Relaxed structures: Fm-3m KF(100) on Pnma LaGaO3(100)

6 cells of KF(100) on 2 of LaGaO3(100), with [011] along [010]; the film is strained by +4.1% and −1.5% in the plane and −0.3% along its normal. The learned potential PET-MAD placed the film on the substrate, for up to three pairs of terminations. DFT then relaxed up to 6 Å on each side of the interface, with the rest of the substrate held and the rest of the film rigid, and the same atoms of each slab alone.

The interface (42 F, 28 Ga, 42 K, 28 La and 84 O atoms), relaxed in r2SCAN+rVV10:
224
Lattice="0 7.7711 0 -11.0206 0 0 0 0 50.4" pbc="T T F"
O -9.989 3.967 6.801
O -4.479 3.967 6.801
O -9.992 7.688 6.801
O -4.482 7.688 6.801
La -10.861 1.944 7.648
La -5.35 1.944 7.648
O -7.857 5.83 7.653
O -2.346 5.83 7.653
O -8.425 1.939 7.829
O -2.915 1.939 7.829
Ga -8.406 3.963 7.842
Ga -2.895 3.963 7.842
Ga -8.407 7.696 7.841
Ga -2.897 7.696 7.841
La -10.96 5.83 7.864
La -5.449 5.83 7.864
O -6.728 0.219 8.902
O -1.217 0.219 8.902
O -6.729 3.667 8.899
O -1.219 3.667 8.899
O -9.432 4.148 9.435
O -3.922 4.148 9.435
O -9.433 7.505 9.434
O -3.923 7.505 9.434
La -8.18 1.942 10.357
La -2.67 1.942 10.357
O -10.674 1.943 10.498
O -5.163 1.943 10.498
Ga -5.513 3.898 10.516
Ga -0.003 3.898 10.516
O -5.868 5.828 10.507
O -0.358 5.828 10.507
Ga -5.513 7.759 10.517
Ga -0.003 7.759 10.517
La -8.272 5.828 10.711
La -2.761 5.828 10.711
O -7.015 0.286 11.761
O -1.505 0.286 11.761
O -7.015 3.598 11.761
O -1.505 3.598 11.761
O -9.787 4.173 12.062
O -4.277 4.173 12.062
O -9.787 7.484 12.062
O -4.277 7.484 12.062
La -5.539 1.943 13.167
La -0.028 1.943 13.167
O -7.884 5.828 13.239
O -2.374 5.828 13.239
Ga -8.265 0 13.289
Ga -2.755 0 13.289
O -8.647 1.943 13.338
O -3.137 1.943 13.338
Ga -8.265 3.886 13.289
Ga -2.755 3.886 13.289
La -10.992 5.828 13.41
La -5.482 5.828 13.41
O -6.744 0.287 14.515
O -1.233 0.287 14.515
O -6.744 3.599 14.515
O -1.233 3.599 14.515
O -9.499 4.173 14.808
O -3.988 4.173 14.808
O -9.499 7.484 14.808
O -3.988 7.484 14.808
La -8.237 1.943 15.912
La -2.727 1.943 15.912
Ga -5.51 0 16.034
Ga 0 0 16.034
Ga -5.51 3.886 16.034
Ga 0 3.886 16.034
O -5.892 5.828 15.984
O -0.382 5.828 15.984
O -10.639 1.943 16.084
O -5.129 1.943 16.084
La -8.294 5.828 16.156
La -2.784 5.828 16.156
O -7.032 0.287 17.26
O -1.522 0.287 17.26
O -7.032 3.599 17.26
O -1.522 3.599 17.26
O -9.787 4.173 17.553
O -4.277 4.173 17.553
O -9.787 7.484 17.553
O -4.277 7.484 17.553
La -5.539 1.943 18.657
La -0.028 1.943 18.657
O -7.884 5.828 18.73
O -2.374 5.828 18.73
Ga -8.265 0 18.779
Ga -2.755 0 18.779
O -8.647 1.943 18.829
O -3.137 1.943 18.829
Ga -8.265 3.886 18.779
Ga -2.755 3.886 18.779
La -10.992 5.828 18.901
La -5.482 5.828 18.901
O -6.713 0.261 19.957
O -1.209 0.28 19.971
O -6.713 3.624 19.957
O -1.209 3.606 19.971
O -9.493 4.152 20.341
O -3.97 4.153 20.346
O -9.494 7.505 20.341
O -3.97 7.503 20.346
La -8.274 1.943 21.315
La -2.746 1.943 21.312
Ga -5.509 3.89 21.546
O -5.84 5.828 21.488
O -0.381 5.828 21.481
Ga -5.509 7.766 21.546
O -10.678 1.942 21.596
O -5.146 1.942 21.573
Ga -0.011 3.905 21.554
Ga -0.011 7.751 21.554
La -8.303 5.829 21.679
La -2.842 5.828 21.738
O -7.117 0.281 22.585
O -1.612 0.27 22.633
O -7.117 3.604 22.586
O -1.612 3.615 22.634
O -4.334 4.127 23.23
O -9.863 4.153 23.222
O -9.863 7.504 23.222
O -4.334 7.53 23.23
La -5.593 1.943 24.146
La -0.063 1.943 24.136
O -7.99 5.828 24.142
Ga -8.162 0.052 24.151
Ga -2.636 0.07 24.213
Ga -8.162 3.833 24.151
Ga -2.637 3.815 24.213
O -8.697 1.942 24.311
O -2.588 5.829 24.306
O -3.21 1.942 24.452
La -5.608 5.829 24.669
La -0.093 5.829 24.69
O -6.648 0.136 25.264
O -1.108 0.145 25.323
O -6.649 3.749 25.264
O -1.108 3.742 25.324
F -9.823 5.832 26.688
F -5.248 5.829 27.075
K -3.454 0.06 27.639
K -3.454 3.827 27.637
K -7.285 0.192 27.697
K -7.282 3.698 27.699
K -0.099 0.103 27.822
F -5.356 1.944 27.833
K -0.099 3.787 27.823
F -9.203 1.946 27.912
F -1.781 5.829 27.97
F -1.829 1.944 28.11
K -5.427 1.943 30.401
F -3.662 3.911 30.43
F -7.304 3.953 30.368
K -5.423 5.83 30.395
F -7.305 7.704 30.366
F -3.662 7.747 30.429
K -9.139 1.942 30.456
K -1.809 1.944 30.541
F -10.928 3.911 30.484
K -9.163 5.828 30.495
K -1.801 5.828 30.466
F -10.928 7.745 30.484
K -10.973 0 33.081
K -7.299 0 33.081
K -3.625 0 33.081
F -9.136 1.943 33.081
F -5.462 1.943 33.081
F -1.789 1.943 33.081
K -10.973 3.886 33.081
K -7.299 3.886 33.081
K -3.625 3.886 33.081
F -9.136 5.829 33.081
F -5.462 5.829 33.081
F -1.789 5.829 33.081
F -10.973 0 35.712
F -7.299 0 35.712
F -3.625 0 35.712
K -9.136 1.943 35.712
K -5.462 1.943 35.712
K -1.789 1.943 35.712
F -10.973 3.886 35.712
F -7.299 3.886 35.712
F -3.625 3.886 35.712
K -9.136 5.829 35.712
K -5.462 5.829 35.712
K -1.789 5.829 35.712
K -10.973 0 38.343
K -7.299 0 38.343
K -3.625 0 38.343
F -9.136 1.943 38.343
F -5.462 1.943 38.343
F -1.789 1.943 38.343
K -10.973 3.886 38.343
K -7.299 3.886 38.343
K -3.625 3.886 38.343
F -9.136 5.829 38.343
F -5.462 5.829 38.343
F -1.789 5.829 38.343
F -10.972 0.003 40.99
F -7.298 0.003 40.99
F -3.624 0.003 40.99
K -9.126 1.951 40.977
K -5.452 1.951 40.977
K -1.779 1.951 40.977
F -10.972 3.889 40.99
F -7.298 3.889 40.99
F -3.624 3.889 40.99
K -9.126 5.837 40.977
K -5.452 5.837 40.977
K -1.779 5.837 40.977
K -10.972 0 43.61
K -7.299 0 43.61
K -3.625 0 43.61
F -9.136 1.941 43.588
F -5.462 1.941 43.588
F -1.789 1.941 43.588
K -10.972 3.886 43.61
K -7.299 3.886 43.61
K -3.625 3.886 43.61
F -9.136 5.827 43.588
F -5.462 5.827 43.588
F -1.789 5.827 43.588

The strained slab of Fm-3m KF(100) alone (42 F and 42 K atoms), relaxed in r2SCAN+rVV10:
84
Lattice="0 7.7711 0 -11.0206 0 0 0 0 28.8" pbc="T T F"
F -9.14 1.941 6.521
F -5.467 1.941 6.521
F -1.793 1.941 6.521
K -10.977 3.884 6.502
K -7.303 3.884 6.502
K -3.63 3.884 6.502
F -9.14 5.827 6.521
F -5.467 5.827 6.521
F -1.793 5.827 6.521
K -10.977 7.77 6.502
K -7.303 7.77 6.502
K -3.63 7.77 6.502
F -10.977 -0.001 9.129
F -7.304 -0.001 9.129
F -3.63 -0.001 9.129
K -9.14 1.942 9.139
K -5.467 1.942 9.139
K -1.793 1.942 9.139
F -10.977 3.885 9.129
F -7.304 3.885 9.129
F -3.63 3.885 9.129
K -9.14 5.827 9.139
K -5.467 5.827 9.139
K -1.793 5.827 9.139
F -9.14 1.942 11.769
F -5.466 1.942 11.769
F -1.793 1.942 11.769
K -10.977 3.885 11.769
K -7.303 3.885 11.769
K -3.63 3.885 11.769
F -9.14 5.827 11.769
F -5.466 5.827 11.769
F -1.793 5.827 11.769
K -10.977 7.77 11.769
K -7.303 7.77 11.769
K -3.63 7.77 11.769
K -9.14 1.942 14.4
K -5.466 1.942 14.4
K -1.793 1.942 14.4
F -10.977 3.885 14.4
F -7.303 3.885 14.4
F -3.63 3.885 14.4
K -9.14 5.827 14.4
K -5.466 5.827 14.4
K -1.793 5.827 14.4
F -10.977 7.77 14.4
F -7.303 7.77 14.4
F -3.63 7.77 14.4
F -9.14 1.942 17.031
F -5.466 1.942 17.031
F -1.793 1.942 17.031
K -10.977 3.885 17.031
K -7.303 3.885 17.031
K -3.63 3.885 17.031
F -9.14 5.827 17.031
F -5.466 5.827 17.031
F -1.793 5.827 17.031
K -10.977 7.77 17.031
K -7.303 7.77 17.031
K -3.63 7.77 17.031
F -10.976 0.002 19.678
F -7.302 0.002 19.678
F -3.629 0.002 19.678
K -9.13 1.949 19.665
K -5.457 1.949 19.665
K -1.783 1.949 19.665
F -10.976 3.887 19.678
F -7.302 3.887 19.678
F -3.629 3.887 19.678
K -9.13 5.835 19.665
K -5.457 5.835 19.665
K -1.783 5.835 19.665
F -9.14 1.94 22.276
F -5.467 1.94 22.276
F -1.793 1.94 22.276
K -10.976 3.884 22.298
K -7.303 3.884 22.298
K -3.629 3.884 22.298
F -9.14 5.825 22.276
F -5.467 5.825 22.276
F -1.793 5.825 22.276
K -10.976 7.77 22.298
K -7.303 7.77 22.298
K -3.629 7.77 22.298

The interface (42 F, 28 Ga, 42 K, 28 La and 84 O atoms), relaxed in r2SCAN+rVV10:
224
Lattice="0 7.7711 0 -11.0206 0 0 0 0 50.4" pbc="T T F"
O -9.995 3.901 6.9
O -4.485 3.901 6.9
O -6.276 7.749 6.854
O -0.766 7.749 6.854
O -8.483 1.768 7.807
O -2.973 1.768 7.807
O -8.071 5.832 7.846
O -2.561 5.832 7.846
Ga -7.904 7.728 7.836
Ga -2.393 7.728 7.836
La -10.893 1.846 7.882
La -5.383 1.846 7.882
Ga -8.439 3.889 7.919
Ga -2.929 3.889 7.919
La -10.986 5.755 7.936
La -5.476 5.755 7.936
O -6.765 3.638 8.864
O -1.255 3.638 8.864
O -9.721 7.517 9.236
O -4.211 7.517 9.236
O -7.003 0.18 9.458
O -1.493 0.18 9.458
O -9.43 4.049 9.548
O -3.92 4.049 9.548
La -8.242 1.924 10.541
La -2.731 1.924 10.541
O -10.714 1.94 10.633
O -5.204 1.94 10.633
O -5.886 5.769 10.579
O -0.376 5.769 10.579
Ga -11.012 3.883 10.662
Ga -5.502 3.883 10.662
La -8.304 5.895 10.695
La -2.794 5.895 10.695
Ga -5.53 7.729 10.651
Ga -0.02 7.729 10.651
O -7.041 3.593 11.834
O -1.53 3.593 11.834
O -6.975 0.281 11.982
O -1.465 0.281 11.982
O -9.787 4.173 12.162
O -4.277 4.173 12.162
O -9.787 7.484 12.162
O -4.277 7.484 12.162
La -5.539 1.943 13.266
La -0.028 1.943 13.266
O -7.884 5.828 13.338
O -2.374 5.828 13.338
Ga -8.265 0 13.388
Ga -2.755 0 13.388
O -8.647 1.943 13.437
O -3.137 1.943 13.437
Ga -8.265 3.886 13.388
Ga -2.755 3.886 13.388
La -10.992 5.828 13.509
La -5.482 5.828 13.509
O -6.744 0.287 14.614
O -1.233 0.287 14.614
O -6.744 3.599 14.614
O -1.233 3.599 14.614
O -9.499 4.173 14.907
O -3.988 4.173 14.907
O -9.499 7.484 14.907
O -3.988 7.484 14.907
La -8.237 1.943 16.011
La -2.727 1.943 16.011
Ga -5.51 0 16.133
Ga 0 0 16.133
Ga -5.51 3.886 16.133
Ga 0 3.886 16.133
O -5.892 5.828 16.083
O -0.382 5.828 16.083
O -10.639 1.943 16.183
O -5.129 1.943 16.183
La -8.294 5.828 16.255
La -2.784 5.828 16.255
O -7.032 0.287 17.359
O -1.522 0.287 17.359
O -7.032 3.599 17.359
O -1.522 3.599 17.359
O -9.787 4.173 17.652
O -4.277 4.173 17.652
O -9.787 7.484 17.652
O -4.277 7.484 17.652
La -5.539 1.943 18.757
La -0.028 1.943 18.757
O -7.884 5.828 18.829
O -2.374 5.828 18.829
Ga -8.265 0 18.878
Ga -2.755 0 18.878
O -8.647 1.943 18.928
O -3.137 1.943 18.928
Ga -8.265 3.886 18.878
Ga -2.755 3.886 18.878
La -10.992 5.828 19
La -5.482 5.828 19
O -6.67 3.658 20.023
O -1.161 3.679 20.025
O -9.665 7.502 20.212
O -4.157 7.495 20.206
O -1.403 0.218 20.317
O -6.902 0.257 20.286
O -3.938 4.163 20.449
O -9.441 4.142 20.472
La -8.291 1.947 21.533
Ga -5.469 0.048 21.616
La -2.721 1.945 21.563
O -10.727 1.989 21.614
Ga -5.49 3.903 21.608
La -8.264 5.884 21.647
La -2.693 5.873 21.635
Ga -10.985 0.049 21.687
O -5.167 1.986 21.669
Ga -11.001 3.899 21.666
O -5.807 5.861 21.657
O -0.23 5.861 21.679
O -7.103 3.724 22.639
O -1.633 3.781 22.618
O -3.911 7.633 22.719
O -9.371 7.735 22.701
O -6.699 0.225 23.245
O -1.168 0.232 23.331
O -4.298 4.126 23.312
O -9.818 4.062 23.415
Ga -2.573 3.922 24.242
Ga -8.402 0.066 24.28
Ga -2.947 0.062 24.297
La -5.469 2.035 24.349
O -2.975 2.009 24.318
Ga -8.022 3.923 24.263
O -8.023 5.903 24.299
La -5.523 5.937 24.366
O -2.543 5.933 24.391
O -8.364 2.022 24.463
La -10.915 2.005 24.599
La -0.017 5.878 24.602
O -1.082 3.861 25.331
O -4.531 0.025 25.374
O -6.461 3.92 25.354
O -9.91 7.752 25.371
F -10.847 2.005 27.146
F -10.864 5.771 27.135
K -8.73 3.882 27.567
K -1.839 7.77 27.64
K -8.954 0.017 27.738
K -5.34 3.9 27.849
K -1.691 3.893 27.788
K -5.256 0.02 27.903
F -7.105 1.877 27.883
F -3.482 2.003 27.922
F -3.494 5.784 27.917
F -7.111 5.924 27.861
F -1.58 0.008 30.283
K -10.815 1.962 30.334
F -9.015 3.896 30.267
K -10.813 5.829 30.341
F -9.051 0.01 30.394
K -7.143 1.94 30.422
K -3.472 1.969 30.442
F -1.569 3.897 30.432
K -3.473 5.824 30.441
K -7.144 5.855 30.411
F -5.29 0.011 30.494
F -5.331 3.898 30.461
K -8.979 0.011 33.032
K -5.306 0.011 33.032
K -1.632 0.011 33.032
F -10.816 1.954 33.032
F -7.142 1.954 33.032
F -3.469 1.954 33.032
K -8.979 3.897 33.032
K -5.306 3.897 33.032
K -1.632 3.897 33.032
F -10.816 5.84 33.032
F -7.142 5.84 33.032
F -3.469 5.84 33.032
F -8.979 0.011 35.664
F -5.306 0.011 35.664
F -1.632 0.011 35.664
K -10.816 1.954 35.664
K -7.142 1.954 35.664
K -3.469 1.954 35.664
F -8.979 3.897 35.664
F -5.306 3.897 35.664
F -1.632 3.897 35.664
K -10.816 5.84 35.664
K -7.142 5.84 35.664
K -3.469 5.84 35.664
K -8.979 0.011 38.295
K -5.306 0.011 38.295
K -1.632 0.011 38.295
F -10.816 1.954 38.295
F -7.142 1.954 38.295
F -3.469 1.954 38.295
K -8.979 3.897 38.295
K -5.306 3.897 38.295
K -1.632 3.897 38.295
F -10.816 5.84 38.295
F -7.142 5.84 38.295
F -3.469 5.84 38.295
F -8.978 0.014 40.941
F -5.305 0.014 40.941
F -1.631 0.014 40.941
K -10.806 1.962 40.928
K -7.133 1.962 40.928
K -3.459 1.962 40.928
F -8.978 3.9 40.941
F -5.305 3.9 40.941
F -1.631 3.9 40.941
K -10.806 5.847 40.928
K -7.133 5.847 40.928
K -3.459 5.847 40.928
F -10.816 1.952 43.539
F -7.143 1.952 43.539
F -3.469 1.952 43.539
F -10.816 5.838 43.539
F -7.143 5.838 43.539
F -3.469 5.838 43.539
K -8.979 0.011 43.561
K -5.305 0.011 43.561
K -1.632 0.011 43.561
K -8.979 3.896 43.561
K -5.305 3.896 43.561
K -1.632 3.896 43.561
